Relaxed crystal structures

KCuNiSe2 (I-4m2), relaxed in r2SCAN:
{"group": "I-4m2", "cell": {"a": 4.003, "c": 13.326}, "sites": [["K", "2a", 0, 0, 0], ["Ni", "2c", 0, 0.5, 0.25], ["Cu", "2d", 0, 0.5, 0.75], ["Se", "4e", 0, 0, 0.3528]]}

KCuCoSe2 (I-4m2), relaxed in r2SCAN:
{"group": "I-4m2", "cell": {"a": 4.009, "c": 13.667}, "sites": [["K", "2a", 0, 0, 0], ["Co", "2c", 0, 0.5, 0.25], ["Cu", "2d", 0, 0.5, 0.75], ["Se", "4e", 0, 0, 0.3545]]}

BaNiCuP2 (I-4m2), relaxed in r2SCAN:
{"group": "I-4m2", "cell": {"a": 3.965, "c": 11.958}, "sites": [["Ba", "2a", 0, 0, 0], ["Ni", "2c", 0, 0.5, 0.25], ["Cu", "2d", 0, 0.5, 0.75], ["P", "4e", 0, 0, 0.3449]]}

NiCu2Zn (I-4m2), relaxed in r2SCAN:
{"group": "I-4m2", "cell": {"a": 3.632, "c": 6.988}, "sites": [["Zn", "2a", 0, 0, 0], ["Cu", "2b", 0, 0, 0.5], ["Ni", "2c", 0, 0.5, 0.25], ["Cu", "2d", 0, 0.5, 0.75]]}

PdPtCuZn (F-43m), relaxed in r2SCAN:
{"group": "F-43m", "cell": {"a": 6.014}, "sites": [["Pd", "4a", 0, 0, 0], ["Pt", "4b", 0.5, 0.5, 0.5], ["Cu", "4c", 0.25, 0.25, 0.25], ["Zn", "4d", 0.75, 0.75, 0.75]]}

PdPtCuGa (I-4m2), relaxed in r2SCAN:
{"group": "I-4m2", "cell": {"a": 4.024, "c": 6.818}, "sites": [["Ga", "2a", 0, 0, 0], ["Cu", "2b", 0, 0, 0.5], ["Pd", "2c", 0, 0.5, 0.25], ["Pt", "2d", 0, 0.5, 0.75]]}

BaNiCuGe2 (I-4m2), relaxed in r2SCAN:
{"group": "I-4m2", "cell": {"a": 4.233, "c": 11.47}, "sites": [["Ba", "2a", 0, 0, 0], ["Ni", "2c", 0, 0.5, 0.25], ["Cu", "2d", 0, 0.5, 0.75], ["Ge", "4e", 0, 0, 0.3453]]}

SrNiCuGe2 (I-4m2), relaxed in r2SCAN:
{"group": "I-4m2", "cell": {"a": 4.213, "c": 10.159}, "sites": [["Sr", "2a", 0, 0, 0], ["Ni", "2c", 0, 0.5, 0.25], ["Cu", "2d", 0, 0.5, 0.75], ["Ge", "4e", 0, 0, 0.3652]]}

SrFeCuAs2 (I-4m2), relaxed in r2SCAN:
{"group": "I-4m2", "cell": {"a": 4.002, "c": 12.41}, "sites": [["Sr", "2a", 0, 0, 0], ["Fe", "2c", 0, 0.5, 0.25], ["Cu", "2d", 0, 0.5, 0.75], ["As", "4e", 0, 0, 0.3612]]}

RbFeCuAs2 (I-4m2), relaxed in r2SCAN:
{"group": "I-4m2", "cell": {"a": 4.043, "c": 13.869}, "sites": [["Rb", "2a", 0, 0, 0], ["Fe", "2c", 0, 0.5, 0.25], ["Cu", "2d", 0, 0.5, 0.75], ["As", "4e", 0, 0, 0.3432]]}

KFeCuAs2 (I-4m2), relaxed in r2SCAN:
{"group": "I-4m2", "cell": {"a": 4.021, "c": 13.178}, "sites": [["K", "2a", 0, 0, 0], ["Fe", "2c", 0, 0.5, 0.25], ["Cu", "2d", 0, 0.5, 0.75], ["As", "4e", 0, 0, 0.3493]]}

NaFeCuAs2 (I-4m2), relaxed in r2SCAN:
{"group": "I-4m2", "cell": {"a": 3.982, "c": 11.653}, "sites": [["Na", "2a", 0, 0, 0], ["Fe", "2c", 0, 0.5, 0.25], ["Cu", "2d", 0, 0.5, 0.75], ["As", "4e", 0, 0, 0.365]]}
